Relaxed crystal structures

LiAg3HfSe4 (P-43m), relaxed in r2SCAN+rVV10:
{"group": "P-43m", "cell": {"a": 6.136}, "sites": [["Li", "1a", 0, 0, 0], ["Ag", "3c", 0, 0.5, 0.5], ["Hf", "1b", 0.5, 0.5, 0.5], ["Se", "4e", 0.2586, 0.2586, 0.2586]]}

NaCu3ZrS4 (P-43m), relaxed in r2SCAN+rVV10:
{"group": "P-43m", "cell": {"a": 5.718}, "sites": [["Na", "1a", 0, 0, 0], ["Cu", "3c", 0, 0.5, 0.5], ["Zr", "1b", 0.5, 0.5, 0.5], ["S", "4e", 0.2609, 0.2609, 0.2609]]}

LiAg3TiSe4 (P-43m), relaxed in r2SCAN+rVV10:
{"group": "P-43m", "cell": {"a": 6.077}, "sites": [["Li", "1a", 0, 0, 0], ["Ag", "3c", 0, 0.5, 0.5], ["Ti", "1b", 0.5, 0.5, 0.5], ["Se", "4e", 0.2644, 0.2644, 0.2644]]}

LiCu3TiS4 (Fmm2), relaxed in r2SCAN+rVV10:
{"group": "Fmm2", "cell": {"a": 7.87, "b": 7.542, "c": 10.703}, "sites": [["Ti", "4a", 0, 0, 0], ["Cu", "8b", 0.25, 0.25, -0.0002], ["Cu", "4a", 0, 0, 0.2579], ["Li", "4a", 0, 0, 0.7265], ["S", "8d", 0.2328, 0, 0.125], ["S", "8c", 0, 0.2496, 0.8813]]}

CsCu3TiS4 (C2221), relaxed in r2SCAN+rVV10:
{"group": "C222_1", "cell": {"a": 24.271, "b": 5.499, "c": 5.499}, "sites": [["Cs", "4b", 0, 0.7583, 0.25], ["Ti", "4a", 0.6438, 0, 0], ["Cu", "4a", 0.1447, 0, 0], ["Cu", "4a", 0.355, 0, 0], ["Cu", "4a", 0.7557, 0, 0], ["S", "8c", 0.698, 0.2413, 0.2408], ["S", "8c", 0.5921, 0.243, 0.7557]]}

CsCu3ZrS4 (C2221), relaxed in r2SCAN+rVV10:
{"group": "C222_1", "cell": {"a": 24.492, "b": 5.628, "c": 5.626}, "sites": [["Cs", "4b", 0, 0.7585, 0.25], ["Zr", "4a", 0.6422, 0, 0], ["Cu", "4a", 0.1452, 0, 0], ["Cu", "4a", 0.3546, 0, 0], ["Cu", "4a", 0.7564, 0, 0], ["S", "8c", 0.6991, 0.2471, 0.2468], ["S", "8c", 0.5912, 0.2571, 0.7418]]}

CsCu3TiS4 (C222), relaxed in r2SCAN+rVV10:
{"group": "C222", "cell": {"a": 24.592, "b": 5.463, "c": 5.463}, "sites": [["Cs", "4k", 0.25, 0.25, 0.2577], ["Ti", "4e", 0.1071, 0, 0], ["Cu", "4e", 0.6061, 0, 0], ["Cu", "4f", 0.1064, 0, 0.5], ["Cu", "2a", 0, 0, 0], ["Cu", "2c", 0.5, 0, 0.5], ["S", "8l", 0.0536, 0.2458, 0.2463], ["S", "8l", 0.1587, 0.2444, 0.7568]]}

CsCu3TiS4 (P21/m), relaxed in r2SCAN+rVV10:
{"group": "P2_1/m", "cell": {"a": 5.55, "b": 7.423, "c": 9.86, "beta": 105.98}, "sites": [["Cs", "2e", 0.7007, 0.75, 0.3744], ["Ti", "2e", 0.3557, 0.25, 0.2092], ["Cu", "2e", 0.8554, 0.25, 0.2075], ["Cu", "4f", 0.2282, -0.0079, -0.0041], ["S", "4f", 0.112, -0.0005, 0.2054], ["S", "2e", 0.4825, 0.25, 0.0032], ["S", "2e", 0.6912, 0.25, 0.3943]]}

CsCu3TiS4 (P2), relaxed in r2SCAN+rVV10:
{"group": "P2", "cell": {"a": 5.45, "b": 5.452, "c": 7.735, "beta": 109.28}, "sites": [["Cs", "1d", 0.5, 0.75, 0.5], ["Ti", "1a", 0, 0.0155, 0], ["Cu", "1a", 0, 0.515, 0], ["Cu", "1c", 0.5, 0.0144, 0], ["Cu", "1c", 0.5, 0.5125, 0], ["S", "2e", 0.3282, 0.2568, 0.1807], ["S", "2e", 0.8421, 0.771, 0.1804]]}
